Relaxed structures: P4/nmm Ba2OTe(001) on Immm RbO(011)

6 cells of Ba2OTe(001) on 8 of RbO(011), with [1-20] along [51-1]; the film is strained by +3.1% and −3.0% in the plane and +0.2% along its normal. The learned potential PET-MAD placed the film on the substrate, for up to three pairs of terminations. DFT then relaxed up to 6 Å on each side of the interface, with the rest of the substrate held and the rest of the film rigid, and the same atoms of each slab alone.

The interface (48 Ba, 88 O, 64 Rb and 24 Te atoms), relaxed in r2SCAN+rVV10:
224
Lattice="-10.3501 -4.6033 0 2.07 -13.8101 0 0 0 50.4" pbc="T T F"
Rb -8.293 -16.785 7.286
Rb -6.223 -12.182 7.286
Rb -2.083 -12.182 7.286
Rb -8.293 -7.579 7.286
Rb -4.153 -7.579 7.286
Rb -0.013 -7.579 7.286
Rb -6.223 -2.975 7.286
Rb -2.083 -2.975 7.286
O -8.296 -13.958 7.841
O -4.156 -13.958 7.841
O -0.016 -13.958 7.841
O -6.226 -9.355 7.841
O -2.086 -9.355 7.841
O -8.296 -4.752 7.841
O -4.156 -4.752 7.841
O -0.016 -4.752 7.841
O -8.298 -12.97 8.989
O -4.157 -12.97 8.989
O -0.017 -12.97 8.989
O -6.228 -8.367 8.989
O -2.087 -8.367 8.989
O -8.298 -3.763 8.989
O -4.157 -3.763 8.989
O -0.017 -3.763 8.989
Rb -6.222 -14.766 9.531
Rb -2.082 -14.766 9.531
Rb -8.292 -10.162 9.531
Rb -4.152 -10.162 9.531
Rb -0.012 -10.162 9.531
Rb -6.222 -5.559 9.531
Rb -2.082 -5.559 9.531
Rb -0.012 -0.956 9.531
Rb -8.28 -12.904 11.853
Rb -4.14 -12.904 11.853
Rb 0 -12.904 11.853
Rb -6.21 -8.301 11.853
Rb -2.07 -8.301 11.853
Rb -8.28 -3.698 11.853
Rb -4.14 -3.698 11.853
Rb 0 -3.698 11.853
O -6.21 -14.71 12.389
O -2.07 -14.71 12.389
O -8.28 -10.106 12.389
O -4.14 -10.106 12.389
O 0 -10.106 12.389
O -6.21 -5.503 12.389
O -2.07 -5.503 12.389
O 0 -0.9 12.389
O -8.28 -18.334 13.545
O -6.21 -13.73 13.545
O -2.07 -13.73 13.545
O -8.28 -9.127 13.545
O -4.14 -9.127 13.545
O 0 -9.127 13.545
O -6.21 -4.524 13.545
O -2.07 -4.524 13.545
Rb -8.28 -15.536 14.082
Rb -4.14 -15.535 14.082
Rb -6.21 -10.932 14.082
Rb -2.07 -10.932 14.082
Rb -8.28 -6.329 14.082
Rb -4.14 -6.329 14.082
Rb 0 -6.329 14.082
Rb -2.07 -1.726 14.082
Rb -8.28 -18.264 16.393
Rb -6.21 -13.661 16.393
Rb -2.07 -13.661 16.393
Rb -8.28 -9.058 16.393
Rb -4.14 -9.058 16.393
Rb 0 -9.058 16.393
Rb -6.21 -4.454 16.393
Rb -2.07 -4.454 16.393
O -8.28 -15.466 16.93
O -4.14 -15.466 16.93
O -6.21 -10.863 16.93
O -2.07 -10.863 16.93
O -8.28 -6.26 16.93
O -4.14 -6.26 16.93
O 0 -6.26 16.93
O -2.07 -1.656 16.93
O -8.28 -14.487 18.086
O -4.14 -14.487 18.086
O 0 -14.487 18.086
O -6.21 -9.884 18.086
O -2.07 -9.884 18.086
O -8.28 -5.28 18.086
O -4.14 -5.28 18.086
O 0 -5.28 18.086
Rb -6.207 -16.278 18.62
Rb -8.274 -11.691 18.615
Rb -4.136 -11.674 18.645
Rb 0.003 -11.698 18.643
Rb -6.207 -7.068 18.63
Rb -2.071 -7.081 18.647
Rb -4.14 -2.475 18.646
Rb 0.001 -2.481 18.623
Rb -8.304 -14.437 20.928
Rb -6.171 -9.756 20.916
Rb -8.265 -5.208 20.898
Rb 0.01 -5.234 20.925
Rb -0.022 -14.463 21.026
Rb -4.036 -14.396 20.985
Rb -1.971 -9.806 21.006
Rb -4.106 -5.176 21.016
O -6.159 -16.162 21.431
O -8.247 -11.663 21.43
O -4.075 -11.529 21.537
O -6.221 -7.004 21.534
O 0.034 -2.45 21.463
O 0.045 -11.73 21.57
O -2.022 -7.027 21.586
O -4.147 -2.473 21.706
O -6.175 -15.098 22.497
O -8.258 -10.638 22.526
O 0.073 -1.407 22.545
O -4.093 -10.482 22.624
O -6.275 -5.981 22.637
O 0.073 -10.757 22.718
O -1.978 -5.994 22.682
O -2.097 -15.307 22.857
Rb -6.146 -12.302 23.095
Rb -8.283 -7.926 23.13
Rb -8.092 -17.044 23.152
Rb 0.088 -7.904 23.186
Rb -4.154 -7.649 23.24
Rb -6.358 -3.223 23.22
Rb -2.109 -12.413 23.256
Rb -1.955 -3.188 23.274
Ba -4.591 -2.37 26.432
Ba -6.768 -13.215 26.546
Ba 0.49 -12.373 26.501
Ba -3.641 -9.391 26.485
Ba -7.715 -6.238 26.451
Ba -0.537 -5.512 26.451
Te -6.207 -16.637 26.784
Te -7.244 -9.719 26.765
Te -4.129 -5.872 26.796
Te -1.005 -2.038 26.819
Te -3.133 -12.79 26.861
Te -0.019 -8.942 26.856
O -7.744 -6.256 28.85
O -0.519 -5.495 28.849
O -4.638 -2.412 28.845
O -6.739 -13.184 28.9
O 0.515 -12.393 28.872
O -3.633 -9.347 28.868
Ba -4.638 -14.716 29.706
Ba -8.817 -11.624 29.709
Ba -1.562 -10.863 29.721
Ba -5.696 -7.799 29.692
Ba -9.814 -4.732 29.689
Ba -2.581 -3.959 29.685
Ba -9.313 -8.175 29.825
Ba -2.08 -7.412 29.837
Ba -6.188 -4.341 29.828
Ba -8.286 -15.093 29.889
Ba -1.023 -14.321 29.86
Ba -5.184 -11.257 29.87
O -6.208 -16.621 30.671
O -3.103 -12.785 30.671
O -7.243 -9.716 30.671
O 0.002 -8.949 30.671
O -4.138 -5.88 30.671
O -1.033 -2.044 30.671
Te -6.721 -13.169 32.766
Te 0.524 -12.402 32.766
Te -3.616 -9.333 32.766
Te -7.756 -6.264 32.766
Te -0.511 -5.497 32.766
Te -4.651 -2.428 32.766
Ba -6.211 -16.623 33.114
Ba -3.106 -12.787 33.114
Ba -7.246 -9.718 33.114
Ba 0 -8.951 33.114
Ba -4.141 -5.882 33.114
Ba -1.036 -2.046 33.114
Ba -6.73 -13.17 36.447
Ba 0.515 -12.403 36.447
Ba -3.625 -9.334 36.447
Ba -7.765 -6.265 36.447
Ba -0.52 -5.498 36.447
Ba -4.66 -2.429 36.447
Te -6.21 -16.622 36.793
Te -3.105 -12.786 36.793
Te -7.245 -9.717 36.793
Te 0 -8.95 36.793
Te -4.14 -5.881 36.793
Te -1.035 -2.045 36.793
O -6.725 -13.169 38.889
O 0.52 -12.402 38.889
O -3.62 -9.333 38.889
O -7.76 -6.264 38.889
O -0.515 -5.497 38.889
O -4.655 -2.428 38.889
Ba -4.661 -14.705 39.695
Ba -8.801 -11.636 39.695
Ba -1.556 -10.869 39.695
Ba -5.696 -7.8 39.695
Ba -9.836 -4.731 39.695
Ba -2.591 -3.964 39.695
Ba -8.286 -15.089 39.84
Ba -1.041 -14.322 39.84
Ba -5.181 -11.253 39.84
Ba -9.321 -8.184 39.84
Ba -2.076 -7.417 39.84
Ba -6.216 -4.348 39.84
O -6.203 -16.62 40.668
O -3.098 -12.784 40.668
O -7.238 -9.715 40.668
O 0.007 -8.947 40.668
O -4.133 -5.879 40.668
O -1.028 -2.042 40.668
Te -6.719 -13.168 42.738
Te 0.526 -12.401 42.738
Te -3.614 -9.332 42.738
Te -7.754 -6.263 42.738
Te -0.509 -5.496 42.738
Te -4.649 -2.427 42.738
Ba -6.205 -16.621 43.051
Ba -3.1 -12.785 43.051
Ba -7.24 -9.716 43.051
Ba 0.005 -8.949 43.051
Ba -4.135 -5.88 43.051
Ba -1.03 -2.044 43.051

The strained slab of P4/nmm Ba2OTe(001) alone (48 Ba, 24 O and 24 Te atoms), relaxed in r2SCAN+rVV10:
96
Lattice="-10.3501 -4.6033 0 2.07 -13.8101 0 0 0 30.24" pbc="T T F"
Ba -6.722 -13.166 6.849
Ba 0.522 -12.402 6.846
Ba -3.616 -9.332 6.848
Ba -7.757 -6.263 6.847
Ba -0.514 -5.497 6.848
Ba -4.651 -2.425 6.847
Te -6.203 -16.619 7.162
Te -3.099 -12.783 7.16
Te -7.237 -9.714 7.164
Te 0.006 -8.948 7.161
Te -4.133 -5.878 7.162
Te -1.029 -2.042 7.16
O -6.721 -13.163 9.232
O 0.522 -12.397 9.231
O -3.614 -9.328 9.233
O -7.757 -6.259 9.233
O -0.512 -5.493 9.233
O -4.652 -2.421 9.233
Ba -4.658 -14.698 10.061
Ba -8.795 -11.638 10.06
Ba -1.553 -10.866 10.056
Ba -5.683 -7.794 10.062
Ba -9.828 -4.735 10.059
Ba -2.586 -3.96 10.06
Ba -8.278 -15.09 10.205
Ba -1.031 -14.318 10.205
Ba -5.174 -11.244 10.206
Ba -9.307 -8.185 10.207
Ba -2.063 -7.412 10.208
Ba -6.209 -4.339 10.204
O -6.209 -16.618 11.013
O -3.104 -12.782 11.013
O -7.244 -9.713 11.013
O 0.001 -8.946 11.013
O -4.139 -5.877 11.013
O -1.034 -2.041 11.013
Te -6.722 -13.166 13.109
Te 0.523 -12.399 13.109
Te -3.617 -9.33 13.109
Te -7.757 -6.261 13.109
Te -0.512 -5.494 13.109
Te -4.652 -2.425 13.109
Ba -6.211 -16.62 13.456
Ba -3.106 -12.784 13.456
Ba -7.246 -9.715 13.456
Ba -0.001 -8.947 13.456
Ba -4.141 -5.878 13.456
Ba -1.036 -2.042 13.456
Ba -6.731 -13.167 16.79
Ba 0.514 -12.4 16.79
Ba -3.626 -9.331 16.79
Ba -7.766 -6.262 16.79
Ba -0.521 -5.495 16.79
Ba -4.661 -2.426 16.79
Te -6.211 -16.619 17.136
Te -3.106 -12.783 17.136
Te -7.246 -9.714 17.136
Te -0.001 -8.947 17.136
Te -4.141 -5.878 17.136
Te -1.036 -2.042 17.136
O -6.726 -13.166 19.232
O 0.519 -12.399 19.232
O -3.621 -9.33 19.232
O -7.761 -6.261 19.232
O -0.516 -5.494 19.232
O -4.656 -2.425 19.232
Ba -4.661 -14.702 20.038
Ba -8.801 -11.633 20.038
Ba -1.556 -10.866 20.038
Ba -5.696 -7.797 20.038
Ba -9.836 -4.728 20.038
Ba -2.591 -3.961 20.038
Ba -8.287 -15.086 20.182
Ba -1.042 -14.319 20.182
Ba -5.182 -11.25 20.182
Ba -9.322 -8.181 20.182
Ba -2.077 -7.414 20.182
Ba -6.217 -4.345 20.182
O -6.204 -16.616 21.011
O -3.099 -12.78 21.011
O -7.239 -9.711 21.011
O 0.006 -8.944 21.011
O -4.134 -5.875 21.011
O -1.029 -2.039 21.011
Te -6.72 -13.165 23.08
Te 0.525 -12.398 23.08
Te -3.615 -9.329 23.08
Te -7.755 -6.26 23.08
Te -0.51 -5.493 23.08
Te -4.65 -2.424 23.08
Ba -6.206 -16.618 23.394
Ba -3.101 -12.781 23.394
Ba -7.241 -9.713 23.394
Ba 0.004 -8.945 23.394
Ba -4.136 -5.877 23.394
Ba -1.031 -2.04 23.394
